Relaxed crystal structures

ThAsTe (P4/nmm), relaxed in PBE:
{"group": "P4/nmm", "origin": 2, "cell": {"a": 4.314, "c": 8.909}, "sites": [["Th", "2c", 0.25, 0.25, 0.2419], ["As", "2a", 0.75, 0.25, 0], ["Te", "2c", 0.25, 0.25, 0.6283]]}

LaAsTe (P4/nmm), relaxed in PBE:
{"group": "P4/nmm", "origin": 2, "cell": {"a": 4.252, "c": 9.507}, "sites": [["La", "2c", 0.25, 0.25, 0.2574], ["As", "2a", 0.75, 0.25, 0], ["Te", "2c", 0.25, 0.25, 0.6245]]}

LaSbTe (P4/nmm), relaxed in PBE:
{"group": "P4/nmm", "origin": 2, "cell": {"a": 4.426, "c": 9.654}, "sites": [["La", "2c", 0.25, 0.25, 0.2773], ["Sb", "2a", 0.75, 0.25, 0], ["Te", "2c", 0.25, 0.25, 0.6283]]}

LaTe2 (P4/nmm), relaxed in PBE:
{"group": "P4/nmm", "origin": 2, "cell": {"a": 4.567, "c": 9.277}, "sites": [["La", "2c", 0.25, 0.25, 0.2734], ["Te", "2a", 0.75, 0.25, 0], ["Te", "2c", 0.25, 0.25, 0.6336]]}

AcTe2 (P4/nmm), relaxed in PBE:
{"group": "P4/nmm", "origin": 2, "cell": {"a": 4.676, "c": 9.567}, "sites": [["Ac", "2c", 0.25, 0.25, 0.274], ["Te", "2a", 0.75, 0.25, 0], ["Te", "2c", 0.25, 0.25, 0.6338]]}

ThGeTe (P4/nmm), relaxed in PBE:
{"group": "P4/nmm", "origin": 2, "cell": {"a": 4.23, "c": 9.23}, "sites": [["Th", "2c", 0.25, 0.25, 0.2517], ["Ge", "2a", 0.75, 0.25, 0], ["Te", "2c", 0.25, 0.25, 0.6243]]}

LaPdTe (P4/nmm), relaxed in PBE:
{"group": "P4/nmm", "origin": 2, "cell": {"a": 4.244, "c": 9.254}, "sites": [["La", "2c", 0.25, 0.25, 0.2463], ["Pd", "2a", 0.75, 0.25, 0], ["Te", "2c", 0.25, 0.25, 0.6318]]}

CeTe2 (P4/nmm), relaxed in PBE:
{"group": "P4/nmm", "origin": 2, "cell": {"a": 4.545, "c": 9.067}, "sites": [["Ce", "2c", 0.25, 0.25, 0.2711], ["Te", "2a", 0.75, 0.25, 0], ["Te", "2c", 0.25, 0.25, 0.634]]}
